Relaxed structures: Cd0.8125Mg0.1875Se/Hg0.1875Cd0.8125S0.375Se0.625 on ZnTe(001)

Each layer is strained to the substrate's lattice, and an alloy is one quasirandom cell.

Bulk Hg0.1875Cd0.8125S0.375Se0.625, strained in its (001) plane (13 Cd, 3 Hg, 6 S and 10 Se atoms), relaxed in r2SCAN+rVV10:
32
Lattice="8.6083 0 0 0 8.6083 0 0 0 11.8684" pbc="T T T"
Hg 4.254 4.302 0.682
Cd 0.002 0.006 0.85
Cd 4.297 0.001 0.751
Cd 0.07 4.299 0.773
S 2.174 0 2.186
S 6.43 0.001 2.177
S 2.168 4.304 2.204
Se 6.452 4.304 2.207
Cd 2.153 2.147 3.577
Cd 2.153 6.461 3.577
Cd 6.458 2.079 3.65
Cd 6.459 6.53 3.651
Se 4.283 2.109 5.136
Se 4.282 6.496 5.137
Se 0.023 2.129 5.156
Se 0.024 6.482 5.158
Hg 4.31 4.303 6.632
Cd 0.064 0.002 6.742
Cd 8.607 4.306 6.663
Cd 4.241 8.606 6.722
S 2.166 0.019 8.188
Se 6.442 0.001 8.188
Se 2.157 4.291 8.201
Se 6.456 4.303 8.209
Cd 2.217 2.087 9.676
Cd 6.39 2.145 9.737
Hg 2.202 6.519 9.666
Cd 6.382 6.463 9.73
Se 0.02 2.129 11.153
S 4.283 2.115 11.169
S 4.289 6.49 11.178
Se 8.607 6.48 11.169

A superlattice of the two layers (39 Cd, 4 Hg, 5 Mg, 9 S and 39 Se atoms), relaxed in r2SCAN:
96
Lattice="8.6083 0 0 0 8.6083 0 0 0 36.0273" pbc="T T T"
Mg 4.316 4.309 0.762
Cd 8.591 4.314 0.764
Cd 4.31 8.598 0.778
Cd 8.605 8.602 0.79
Se 2.203 4.308 2.218
Se 6.401 4.366 2.265
Se 2.158 8.605 2.313
Se 6.452 8.555 2.339
Cd 2.171 2.182 3.796
Cd 6.439 2.177 3.774
Cd 2.173 6.428 3.812
Mg 6.442 6.438 3.795
Se 8.604 2.161 5.298
Se 4.365 6.395 5.311
Se 8.556 6.447 5.255
Se 4.309 2.21 5.356
Mg 4.306 4.315 6.817
Cd 8.603 4.317 6.832
Cd 4.309 8.595 6.799
Cd 8.605 8.595 6.811
Se 2.207 4.306 8.293
Se 6.397 4.304 8.298
Se 2.158 8.606 8.347
Se 6.451 0 8.356
Cd 2.17 2.17 9.871
Cd 6.436 2.173 9.866
Cd 2.173 6.438 9.868
Cd 6.435 6.436 9.865
Se 4.309 2.208 11.448
Se 8.602 2.168 11.386
Se 4.306 6.394 11.438
Se 8.605 6.443 11.371
Mg 4.315 4.306 12.93
Cd 8.59 4.312 12.944
Cd 4.326 8.602 12.904
Cd 8.585 8.604 12.898
Se 2.148 -0.001 14.403
Se 2.204 4.309 14.389
Se 6.397 4.362 14.442
Se 6.459 8.552 14.477
Cd 2.147 2.156 15.926
Cd 6.461 2.165 15.93
Cd 2.146 6.458 15.944
Mg 6.461 6.444 15.953
Se 4.348 6.496 17.419
Se 8.563 6.462 17.422
Se 0.005 2.147 17.466
Se 4.298 2.118 17.464
Cd 0.052 4.318 18.97
Hg 4.264 4.32 18.954
Cd 4.306 8.597 19.034
Cd 8.605 8.595 19.002
S 2.139 4.313 20.43
S 2.14 8.6 20.402
S 6.467 8.604 20.415
Se 6.476 4.309 20.466
Cd 2.137 2.147 21.801
Cd 2.137 6.462 21.819
Cd 6.474 2.077 21.893
Cd 6.474 6.532 21.905
Se 0.03 2.126 23.411
Se 4.278 2.105 23.357
Se 0.029 6.484 23.424
Se 4.279 6.499 23.37
Cd 0 4.303 24.919
Hg 4.311 4.299 24.865
Cd 0.065 0.004 25.002
Cd 4.24 0.001 24.962
S 2.171 0.02 26.44
Se 6.437 0.001 26.44
Se 2.163 4.289 26.452
Se 6.451 4.302 26.46
Cd 2.214 2.087 27.931
Hg 2.201 6.518 27.918
Cd 6.391 2.144 27.992
Cd 6.385 6.462 27.987
Se 0.02 2.118 29.417
S 4.281 2.109 29.422
Se 0.001 6.487 29.435
S 4.287 6.493 29.434
Hg 4.247 4.299 30.796
Cd 4.294 0.001 30.882
Cd 0.079 4.296 30.896
Cd 0.005 0.006 31.005
S 2.187 0.005 32.344
S 6.417 0.004 32.324
S 2.173 4.297 32.338
Se 6.448 4.3 32.309
Cd 2.18 2.152 33.743
Cd 2.18 6.454 33.721
Cd 6.43 2.096 33.782
Cd 6.43 6.511 33.77
Se 0.012 6.47 35.248
Se 0.007 2.141 35.271
Se 4.298 2.196 35.34
Se 4.292 6.407 35.318
